Relaxed surfaces of KScSiO4 (Pnma)

Miller indices refer to the conventional cell with roughly a = 10.9 Å, b = 6.3 Å, c = 5.3 Å. A slab's termination, or an adsorbate's site, needn't be the most stable one. Unless it was free, the lattice is the bulk crystal's, which may come from another functional.

A (010) slab (8 K, 32 O, 8 Sc and 8 Si atoms), relaxed in r2SCAN with the first 22 atoms held:
56
Lattice="5.2355 0 0 0 10.8007 0 0 0 28.4408" pbc="T T F"
O 2.13 0.326 12.61
Sc 2.529 2.334 12.61
O 3.827 3.869 12.61
Si 0.177 4.116 12.61
O 0.487 5.727 12.61
Sc 0.089 7.734 12.61
O 4.027 9.269 12.61
Si 2.441 9.516 12.61
O 0.942 3.36 13.862
O 1.676 8.76 13.862
K 0 0 14.22
K 2.618 5.4 14.22
O 3.56 2.041 14.579
O 4.294 7.441 14.579
Si 2.795 1.284 15.83
O 1.209 1.532 15.83
Sc 5.147 3.067 15.83
O 4.748 5.074 15.83
Si 5.058 6.685 15.83
O 1.409 6.932 15.83
Sc 2.707 8.467 15.83
O 3.105 10.474 15.83
K 5.135 10.581 7.47
O 3.852 2.028 8.196
O 4.172 7.69 8.258
O 1.266 1.741 9.046
O 4.949 5.119 9.247
O 1.394 7.197 9.15
O 2.968 10.494 9.234
Si 2.824 1.344 9.254
Si 5.072 6.774 9.269
Sc 5.055 3.082 9.502
Sc 2.847 8.43 9.611
K 2.506 5.215 10.513
O 3.468 2.019 10.64
O 4.354 7.331 10.694
K 0.088 0.026 10.851
O 0.898 3.294 11.365
O 1.668 8.761 11.377
O 3.515 2.107 17.076
O 4.286 7.44 17.064
K 2.706 5.374 17.59
O 1.736 8.87 17.747
O 0.851 3.381 17.801
K 5.124 0.185 17.928
Sc 0.229 7.771 18.83
Sc 2.437 2.318 18.939
O 2.331 0.281 19.194
Si 0.207 4.056 19.187
O 0.35 5.707 19.207
Si 2.454 9.427 19.172
O 4.011 9.004 19.29
O 3.883 3.66 19.395
O 1.235 3.372 20.245
O 1.554 8.512 20.182
K 2.517 5.62 20.971

A (010) slab (8 K, 32 O, 8 Sc and 8 Si atoms), relaxed in r2SCAN with the first 22 atoms held:
56
Lattice="5.2355 0 0 0 10.8007 0 0 0 28.0824" pbc="T T F"
O 2.13 0.326 12.61
Sc 2.529 2.334 12.61
O 3.827 3.869 12.61
Si 0.177 4.116 12.61
O 0.487 5.727 12.61
Sc 0.089 7.734 12.61
O 4.027 9.269 12.61
Si 2.441 9.516 12.61
O 0.942 3.36 13.862
O 1.676 8.76 13.862
K 0 0 14.22
K 2.618 5.4 14.22
O 3.56 2.041 14.579
O 4.294 7.441 14.579
Si 2.795 1.284 15.83
O 1.209 1.532 15.83
Sc 5.147 3.067 15.83
O 4.748 5.074 15.83
Si 5.058 6.685 15.83
O 1.409 6.932 15.83
Sc 2.707 8.467 15.83
O 3.105 10.474 15.83
K 5.161 0.006 7.431
K 2.692 5.407 7.431
O 3.746 2.209 8.098
O 4.107 7.61 8.098
O 1.208 1.785 8.986
O 1.409 7.186 8.986
O 4.884 5.162 9.068
O 2.969 10.562 9.068
Si 2.787 1.417 9.163
Si 5.067 6.817 9.163
Sc 5.018 3.117 9.565
Sc 2.836 8.517 9.565
O 3.461 2.026 10.551
O 4.392 7.427 10.551
K 0.038 0.107 11.006
K 2.58 5.507 11.006
O 0.887 3.374 11.287
O 1.731 8.774 11.287
O 3.58 2.13 16.994
O 4.274 7.531 16.994
O 0.885 3.563 17.655
O 1.733 8.964 17.655
Sc 2.449 2.533 18.704
Sc 0.169 7.933 18.704
Si 0.236 4.232 19.042
Si 2.381 9.632 19.042
O 2.342 0.481 19.151
O 0.275 5.881 19.151
O 3.966 3.682 19.302
O 3.887 9.083 19.302
O 1.274 3.525 20.093
O 1.344 8.925 20.093
K 5.066 0.49 20.25
K 2.788 5.89 20.25
